Relaxed structures: RbGaF4

The outermost plane of F on both faces of a (100) film of RbGaF4 was replaced by H, Cl or Br. The film has 12 atoms in its cell. They relaxed, at the in-plane lattice that an earlier step gave it.

A (100) film of RbGaF4, about 7 Å thick (on the ordered crystal's own axes), relaxed in LDA (Quantum ESPRESSO) (doubtful):
12
Lattice="7.4517 0 0 0 3.4405 0 0 0 19.7589" pbc="T T F"
F 3.726 1.201 6.691
F 1.974 2.707 7.729
F 5.477 2.707 7.729
Ga 3.726 3.046 7.66
Rb 0 0.911 8.361
F 3.726 0.609 9.208
F 0 2.33 10.551
Rb 3.726 2.632 11.398
F 1.751 0.987 12.03
F 5.7 0.987 12.03
Ga 0 1.325 12.099
F 0 2.921 13.068

A (100) film of RbGaF4, about 7 Å thick (on the ordered crystal's own axes), with H for the outermost F, relaxed in LDA (Quantum ESPRESSO) (doubtful):
12
Lattice="7.4517 0 0 0 3.4405 0 0 0 19.4898" pbc="T T F"
H 3.726 0.89 6.217
Ga 3.726 0.128 7.539
F 2.201 2.568 7.717
F 5.251 2.568 7.717
Rb 0 0.805 8.287
F 3.726 0.782 9.218
F 0 2.502 10.272
Rb 3.726 2.525 11.203
F 1.525 0.848 11.772
F 5.927 0.848 11.772
Ga 0 1.848 11.951
H 0 2.61 13.273

A (100) film of RbGaF4, about 7 Å thick (on the ordered crystal's own axes), with Cl for the outermost F, relaxed in LDA (Quantum ESPRESSO) (doubtful):
12
Lattice="7.4517 0 0 0 3.4405 0 0 0 19.4898" pbc="T T F"
Cl 3.726 1.148 5.955
Ga 3.726 2.97 7.54
F 1.983 2.649 7.854
F 5.468 2.649 7.854
Rb 0 0.911 8.453
F 3.726 0.853 8.879
F 0 2.573 10.61
Rb 3.726 2.631 11.037
F 1.742 0.929 11.636
F 5.709 0.929 11.636
Ga 0 1.25 11.95
Cl 0 2.869 13.535

A (100) film of RbGaF4, about 7 Å thick (on the ordered crystal's own axes), with Br for the outermost F, relaxed in LDA (Quantum ESPRESSO) (doubtful):
12
Lattice="7.4517 0 0 0 3.4405 0 0 0 19.4898" pbc="T T F"
Br 3.726 1.118 5.79
Ga 3.726 2.898 7.552
F 1.972 2.663 7.907
F 5.48 2.663 7.907
Rb 0 0.934 8.492
F 3.726 0.906 8.806
F 0 2.626 10.684
Rb 3.726 2.655 10.998
F 1.754 0.942 11.583
F 5.698 0.942 11.583
Ga 0 1.178 11.938
Br 0 2.838 13.7
